Relaxed structures: P-3m1 Mg3Nb6O11(11-20) on F-43m ZnTe(110)

1 cell of Mg3Nb6O11(11-20) on 3 of ZnTe(110), with [0001] along [1-1-2]; the film is strained by +0.9% and +0.1% in the plane and −0.4% along its normal. The learned potential PET-MAD placed the film on the substrate, for up to three pairs of terminations. DFT then relaxed up to 6 Å on each side of the interface, with the rest of the substrate held and the rest of the film rigid, and the same atoms of each slab alone.

The strained slab of P-3m1 Mg3Nb6O11(11-20) alone (24 Mg, 48 Nb and 88 O atoms), relaxed in r2SCAN+rVV10:
160
Lattice="4.303 6.0853 0 -8.606 6.0853 0 0 0 38.4" pbc="T T F"
O 0.036 8.844 7.118
O -2.682 7.765 7.323
Nb -4.915 4.567 7.365
O -5.447 6.591 7.417
Nb -3.297 9.57 7.369
Nb -1.163 8.266 8.589
O 0.91 1.832 8.728
O -3.474 5.136 8.693
Nb -6.846 6.083 8.717
Mg -4.038 7.102 8.738
O -4.71 9.167 8.713
O -0.482 6.308 8.815
O 2.428 7 8.857
Mg 2.006 3.34 9
Mg -1.6 4.813 9
Nb -4.89 4.494 10.088
O -5.481 6.506 10.148
O -2.692 7.713 10.112
Nb -3.228 9.708 10.087
Nb -0.615 1.467 10.25
Nb 1.081 6.663 10.227
O 0.243 8.653 10.186
O -4.021 11.678 10.241
O -1.144 3.484 10.294
O 1.63 4.643 10.321
O 0.866 2.082 11.715
Nb -2.567 2.872 11.708
Mg 0.241 4.069 11.736
O -3.426 4.952 11.659
Nb 3.069 5.251 11.72
O -0.365 6.047 11.73
Mg -2.273 6.578 11.701
O -4.675 9.266 11.669
O -1.915 10.164 11.684
Mg -5.839 7.668 11.753
Nb -0.582 1.481 13.1
O -1.156 3.484 13.117
O 1.658 4.649 13.115
Nb 1.082 6.649 13.096
O 0.249 8.632 13.203
O -4.048 11.674 13.199
Nb -4.882 4.525 13.312
O -5.461 6.528 13.294
O -2.641 7.688 13.292
Nb -3.218 9.692 13.307
O 0.888 1.9 14.707
Mg 2.022 3.506 14.705
Mg -1.517 4.623 14.707
O -3.451 5.108 14.708
Nb -6.848 5.934 14.706
O -0.38 6.229 14.706
Mg -4.052 7.106 14.707
O 2.403 7.111 14.704
Nb -1.254 8.283 14.705
O -4.649 9.106 14.703
Nb -4.885 4.524 16.104
O -5.459 6.527 16.121
O -2.645 7.691 16.12
Nb -3.221 9.692 16.1
O 0.255 8.632 16.203
O -4.054 11.674 16.207
Nb -0.579 1.482 16.317
O -1.158 3.485 16.299
O 1.662 4.645 16.297
Nb 1.085 6.65 16.311
O 0.852 2.066 17.712
Nb -2.545 2.891 17.711
Mg 0.251 4.063 17.711
O -3.415 4.943 17.711
Nb 3.049 5.24 17.71
O -0.346 6.063 17.708
Mg -2.281 6.549 17.709
Mg -5.82 7.666 17.712
O -4.683 9.271 17.711
O -1.9 10.153 17.709
Nb -0.582 1.481 19.108
O -1.156 3.484 19.125
O 1.658 4.649 19.124
Nb 1.082 6.649 19.105
O 0.249 8.632 19.212
O -4.048 11.674 19.208
Nb -4.882 4.525 19.321
O -5.461 6.528 19.303
O -2.641 7.688 19.301
Nb -3.218 9.692 19.316
O 0.888 1.9 20.716
Mg 2.022 3.506 20.714
Mg -1.517 4.623 20.716
O -3.451 5.108 20.717
Nb -6.848 5.934 20.715
O -0.38 6.229 20.715
Mg -4.052 7.106 20.715
O 2.403 7.111 20.713
Nb -1.254 8.283 20.714
O -4.649 9.106 20.712
Nb -4.885 4.524 22.113
O -5.459 6.527 22.13
O -2.645 7.691 22.129
Nb -3.221 9.692 22.109
O 0.255 8.632 22.212
O -4.054 11.674 22.216
Nb -0.579 1.482 22.326
O -1.158 3.485 22.308
O 1.662 4.645 22.306
Nb 1.085 6.65 22.32
O 0.852 2.066 23.721
Nb -2.545 2.891 23.72
Mg 0.251 4.063 23.72
O -3.415 4.943 23.72
Nb 3.049 5.24 23.719
O -0.346 6.063 23.716
Mg -2.281 6.549 23.718
Mg -5.82 7.666 23.72
O -4.683 9.271 23.72
O -1.9 10.153 23.717
Nb -0.582 1.481 25.117
O -1.156 3.484 25.134
O 1.658 4.649 25.133
Nb 1.082 6.649 25.114
O 0.249 8.632 25.221
O -4.048 11.674 25.217
Nb -4.882 4.525 25.33
O -5.461 6.528 25.312
O -2.641 7.688 25.31
Nb -3.218 9.692 25.325
Mg 2.026 3.543 26.731
Mg -1.53 4.628 26.677
O -3.443 5.129 26.718
Nb -6.866 5.912 26.711
O -0.385 6.232 26.749
Mg -4.064 7.111 26.687
O 2.404 7.094 26.733
Nb -1.236 8.3 26.71
O -4.664 9.093 26.694
O 0.894 1.908 26.754
O -5.444 6.516 28.132
O -2.682 7.689 28.104
Nb -4.895 4.5 28.211
O 0.254 8.639 28.204
Nb -3.236 9.695 28.207
O -4.069 11.668 28.246
Nb -0.596 1.467 28.34
O -1.176 3.48 28.288
O 1.656 4.672 28.337
Nb 1.103 6.667 28.354
Mg -2.281 6.374 29.421
Mg -5.917 7.814 29.454
O -4.794 9.308 29.614
O -1.907 10.107 29.557
O 0.835 2.103 29.73
Nb -2.517 2.988 29.739
Mg 0.269 4.085 29.695
O -3.371 4.868 29.691
O -0.414 6.137 29.724
Nb 3.146 5.216 29.871
O -1.102 3.523 31.047
Nb 1.041 6.579 31.028
Nb -0.575 1.57 31.102
O 1.622 4.735 31.11
O -4.261 11.903 31.315

The interface (24 Mg, 48 Nb, 88 O, 27 Te and 27 Zn atoms), relaxed in r2SCAN+rVV10:
214
Lattice="4.303 6.0853 0 -8.606 6.0853 0 0 0 57.6" pbc="T T F"
Te -2.155 4.4 7.285
Te 2.148 4.4 7.285
Te -2.155 10.485 7.285
Zn -4.308 5.62 8.013
Zn -0.005 5.62 8.013
Zn -4.308 11.705 8.013
Zn -2.153 3.059 9.546
Zn 2.15 3.059 9.546
Zn -2.153 9.144 9.546
Te -0.003 1.528 9.65
Te -4.306 7.613 9.65
Te -0.003 7.614 9.65
Te -2.151 4.547 11.754
Te 2.152 4.547 11.754
Zn -4.302 6.075 11.797
Zn 0.001 6.075 11.797
Te -2.151 10.633 11.754
Zn -4.302 12.16 11.797
Te 0 1.521 13.92
Zn -2.151 3.043 13.92
Zn 2.151 3.043 13.92
Te -4.303 7.607 13.92
Te 0 7.607 13.92
Zn -2.151 9.128 13.92
Zn 0 0 16.071
Te -6.454 4.564 16.071
Te -2.151 4.564 16.071
Te 2.151 4.564 16.071
Zn -4.303 6.085 16.071
Zn 0 6.085 16.071
Te 0 1.521 18.223
Zn -2.151 3.043 18.223
Zn 2.151 3.043 18.223
Te -4.303 7.607 18.223
Te 0 7.607 18.223
Zn -2.151 9.128 18.223
Te -2.145 4.588 20.346
Zn -4.318 6.068 20.343
Zn -0.008 0.014 20.393
Te 2.148 4.562 20.377
Zn 0.016 6.104 20.383
Te -2.163 10.635 20.379
Zn -2.138 3.115 22.501
Te -4.339 7.606 22.467
Zn -2.163 9.086 22.509
Te -0.026 1.523 22.55
Zn 2.117 3.089 22.556
Te 0.034 7.605 22.554
Zn -4.297 5.863 24.39
Zn 0.109 5.949 24.59
Zn 4.271 6.062 24.7
Te -2.184 10.509 24.72
Te -2.133 4.414 24.81
Te 2.208 4.353 24.844
O -4.358 7.029 26.122
O 0.338 1.115 26.252
O -0.113 7.072 26.301
Nb -2.201 6.896 26.524
Nb -6.363 7.577 26.623
O -1.982 8.689 27.616
Mg 0.129 8.819 27.631
Mg -1.035 1.331 27.694
O -6.46 5.835 27.73
Mg -3.121 10.274 27.715
O -2.216 2.908 27.809
O -6.351 9.045 27.814
Nb 0.001 5.917 27.949
O 2.091 5.875 27.969
Nb -4.318 6.065 27.971
O -4.262 4.324 28.985
Nb -2.101 4.47 28.966
O 0.066 4.276 29.179
Nb -2.087 7.265 29.165
O -0.01 7.444 29.203
O 0.161 1.351 29.347
Nb 2.231 4.301 29.328
Nb -6.375 7.459 29.281
O -4.289 10.425 29.303
O -4.16 7.447 29.418
O -1.97 3.058 30.713
Mg -5.327 4.342 30.727
O -2.178 8.85 30.748
Mg -4.226 12.007 30.729
Nb 0.229 2.883 30.753
O 2.305 5.822 30.763
O -2.104 5.866 30.752
O -6.446 6.004 30.776
Mg 1.242 7.51 30.756
Nb -4.385 8.982 30.799
Nb 2.216 4.284 32.135
Nb -6.376 7.576 32.139
O 0.15 1.364 32.156
O 0.069 4.409 32.242
O -4.232 7.446 32.238
O -4.312 10.493 32.154
O -4.154 4.407 32.333
Nb -2.087 7.324 32.346
O -0.005 7.448 32.331
Nb -2.073 4.53 32.351
Mg -1.044 1.325 33.746
O -2.146 2.986 33.747
O 2.125 5.803 33.745
Nb -4.057 5.914 33.745
Nb -0.103 5.941 33.744
O -6.281 6.05 33.746
O -2.011 8.868 33.742
O -6.385 8.97 33.743
Mg 0.073 8.972 33.746
Mg -3.114 10.531 33.744
Nb -2.073 4.533 35.143
Nb -2.087 7.326 35.139
O -4.153 4.406 35.16
O 0.071 4.403 35.242
O -4.234 7.451 35.246
O -0.009 7.451 35.159
O 0.149 1.365 35.338
O -4.308 10.491 35.336
Nb 2.216 4.281 35.35
Nb -6.376 7.573 35.356
Nb 0.246 2.871 36.75
O 2.292 5.825 36.747
O -2.082 5.928 36.748
Mg 1.189 7.488 36.748
O -2.178 8.845 36.75
Nb -4.406 8.984 36.749
O -1.978 3.007 36.75
Mg -5.346 4.367 36.751
O -6.449 6.029 36.751
Mg -4.23 12.015 36.75
Nb 2.216 4.284 38.144
Nb -6.376 7.576 38.148
O 0.15 1.364 38.165
O -4.232 7.446 38.247
O -4.312 10.493 38.163
O -4.154 4.407 38.342
O 0.069 4.409 38.251
O -0.005 7.448 38.34
Nb -2.073 4.53 38.36
Nb -2.087 7.324 38.355
Mg -1.044 1.325 39.755
O -2.146 2.986 39.756
O 2.125 5.803 39.754
Nb -4.057 5.914 39.754
Nb -0.103 5.941 39.753
O -6.281 6.05 39.755
O -2.011 8.868 39.751
O -6.385 8.97 39.752
Mg 0.073 8.972 39.755
Mg -3.114 10.531 39.753
Nb -2.087 7.326 41.148
O -4.153 4.406 41.169
Nb -2.073 4.533 41.152
O -0.009 7.451 41.168
O 0.149 1.365 41.347
O 0.071 4.403 41.251
O -4.234 7.451 41.255
O -4.308 10.491 41.345
Nb 2.216 4.281 41.359
Nb -6.376 7.573 41.365
Nb 0.246 2.871 42.759
O -1.978 3.007 42.759
Mg -5.346 4.367 42.76
O 2.292 5.825 42.755
O -2.082 5.928 42.757
O -6.449 6.029 42.76
Mg 1.189 7.488 42.757
O -2.178 8.845 42.759
Nb -4.406 8.984 42.758
Mg -4.23 12.015 42.759
O 0.15 1.364 44.173
Nb 2.216 4.284 44.153
Nb -6.376 7.576 44.157
O -4.312 10.493 44.172
O 0.069 4.409 44.26
O -4.232 7.446 44.256
O -0.005 7.448 44.349
O -4.154 4.407 44.351
Nb -2.073 4.53 44.369
Nb -2.087 7.324 44.364
Nb -0.112 5.936 45.7
Mg -3.028 10.565 45.708
Mg -1.014 1.301 45.761
O -2.127 2.97 45.777
O 2.117 5.821 45.778
Nb -4.043 5.93 45.781
O -6.26 6.124 45.837
O -6.377 8.896 45.774
O -2.002 8.873 45.757
Mg 0.063 8.979 45.762
O 0.111 4.396 47.118
O 0.003 7.427 47.148
O -4.129 4.393 47.213
Nb -2.089 4.45 47.209
Nb -2.072 7.338 47.202
Nb 2.24 4.215 47.293
O -4.272 10.485 47.279
O -4.237 7.339 47.383
O 0.065 1.248 47.501
Nb -6.355 7.495 47.6
Nb 0.011 2.997 48.506
Mg 1.15 7.209 48.65
Nb -4.186 9.03 48.586
O -2.135 8.919 48.676
O -6.515 5.989 48.812
O -1.878 5.981 48.758
Mg -4.19 11.877 48.819
O -2.094 2.677 48.934
Mg -5.287 4.425 48.935
O 2.304 5.692 48.902
Nb 2.098 3.89 49.901
Nb -2.017 4.447 49.914
O -4.477 10.204 50.115
O 0.01 4.024 50.318
O -3.816 4.442 50.292

The strained slab of P-3m1 Mg3Nb6O11(11-20) alone (24 Mg, 48 Nb and 88 O atoms), relaxed in r2SCAN+rVV10:
160
Lattice="4.303 6.0853 0 -8.606 6.0853 0 0 0 38.4" pbc="T T F"
O -0.268 7.163 7.338
O -4.305 7.359 7.254
Nb -2.313 7.081 7.547
Nb -6.318 7.156 7.52
O -5.746 5.202 7.644
O -8.067 6.429 7.738
O -6.443 8.804 8.644
O -2.112 8.774 8.639
Mg 0.082 8.863 8.606
Mg -3.087 10.604 8.57
Mg -1.029 1.194 8.699
O -2.197 2.844 8.704
O 2.027 5.772 8.789
Nb 0.016 5.972 8.841
Nb -4.315 5.983 8.928
Nb -2.058 4.437 9.852
O -4.218 4.288 9.992
O 0.08 4.323 10.147
Nb 2.23 4.229 10.22
Nb -2.114 7.281 10.155
O -0.043 7.461 10.163
O -4.287 10.457 10.21
O 0.142 1.348 10.337
O -4.229 7.399 10.337
Nb -6.381 7.55 10.317
O -1.973 3.061 11.629
Nb 0.23 2.882 11.691
Mg -5.337 4.336 11.691
O 2.279 5.782 11.658
O -2.097 5.854 11.684
O -6.458 5.997 11.723
Mg 1.235 7.5 11.701
O -2.196 8.848 11.705
Nb -4.4 8.976 11.705
Mg -4.244 11.994 11.685
O 0.144 1.351 13.104
Nb 2.209 4.271 13.083
Nb -6.382 7.563 13.087
O -4.319 10.48 13.102
O 0.062 4.395 13.19
O -4.239 7.433 13.186
O -4.161 4.394 13.281
Nb -2.079 4.517 13.299
Nb -2.094 7.31 13.294
O -0.012 7.435 13.279
Mg -1.05 1.311 14.694
O -2.153 2.973 14.695
O 2.118 5.789 14.693
Nb -4.063 5.901 14.693
Nb -0.11 5.928 14.692
O -6.288 6.037 14.694
O -2.018 8.855 14.69
O -6.392 8.957 14.691
Mg 0.067 8.959 14.694
Mg -3.12 10.517 14.692
O -4.159 4.393 16.108
Nb -2.079 4.52 16.091
Nb -2.094 7.313 16.087
O -0.016 7.438 16.107
O 0.064 4.39 16.19
O -4.241 7.438 16.194
O 0.142 1.352 16.286
Nb 2.209 4.268 16.299
Nb -6.382 7.56 16.304
O -4.315 10.478 16.284
Nb 0.24 2.858 17.698
O -1.985 2.994 17.698
Mg -5.353 4.354 17.698
O 2.285 5.812 17.695
O -2.089 5.914 17.696
O -6.456 6.016 17.699
Mg 1.183 7.475 17.696
O -2.185 8.832 17.698
Nb -4.413 8.971 17.697
Mg -4.236 12.002 17.698
O 0.144 1.351 19.113
Nb 2.209 4.271 19.092
Nb -6.382 7.563 19.096
O -4.319 10.48 19.111
O 0.062 4.395 19.199
O -4.239 7.433 19.195
O -4.161 4.394 19.29
Nb -2.079 4.517 19.308
Nb -2.094 7.31 19.303
O -0.012 7.435 19.288
Mg -1.05 1.311 20.703
O -2.153 2.973 20.704
O 2.118 5.789 20.702
Nb -4.063 5.901 20.702
Nb -0.11 5.928 20.701
O -6.288 6.037 20.703
O -2.018 8.855 20.699
O -6.392 8.957 20.7
Mg 0.067 8.959 20.703
Mg -3.12 10.517 20.701
O -4.159 4.393 22.117
Nb -2.079 4.52 22.1
Nb -2.094 7.313 22.096
O -0.016 7.438 22.116
O 0.064 4.39 22.199
O -4.241 7.438 22.203
O 0.142 1.352 22.295
Nb 2.209 4.268 22.307
Nb -6.382 7.56 22.313
O -4.315 10.478 22.293
Nb 0.24 2.858 23.707
O -1.985 2.994 23.707
Mg -5.353 4.354 23.707
O 2.285 5.812 23.704
O -2.089 5.914 23.704
O -6.456 6.016 23.708
Mg 1.183 7.475 23.705
O -2.185 8.832 23.707
Nb -4.413 8.971 23.706
Mg -4.236 12.002 23.707
O 0.144 1.351 25.122
Nb 2.209 4.271 25.101
Nb -6.382 7.563 25.105
O -4.319 10.48 25.12
O 0.062 4.395 25.208
O -4.239 7.433 25.204
O -4.161 4.394 25.299
Nb -2.079 4.517 25.317
Nb -2.094 7.31 25.312
O -0.012 7.435 25.297
Nb -0.118 5.923 26.648
Mg -1.02 1.288 26.709
O -2.133 2.957 26.725
O 2.111 5.808 26.726
Nb -4.05 5.917 26.729
O -6.383 8.883 26.722
O -2.009 8.86 26.705
Mg 0.057 8.965 26.71
Mg -3.035 10.552 26.656
O -6.266 6.111 26.785
O 0.104 4.383 28.066
O -0.004 7.413 28.096
Nb 2.234 4.202 28.241
O -4.136 4.379 28.161
Nb -2.096 4.436 28.157
Nb -2.079 7.324 28.15
O -4.278 10.472 28.227
O -4.243 7.326 28.331
O 0.058 1.235 28.449
Nb -6.362 7.482 28.547
Nb 0.005 2.984 29.453
Nb -4.192 9.017 29.534
Mg 1.144 7.196 29.598
O -2.141 8.906 29.624
O -1.884 5.967 29.706
O 2.297 5.679 29.85
O -6.522 5.975 29.76
Mg -4.197 11.864 29.767
O -2.1 2.663 29.882
Mg -5.294 4.412 29.884
Nb 2.091 3.877 30.849
Nb -2.024 4.434 30.862
O -4.484 10.191 31.063
O -3.823 4.429 31.24
O 0.004 4.011 31.266
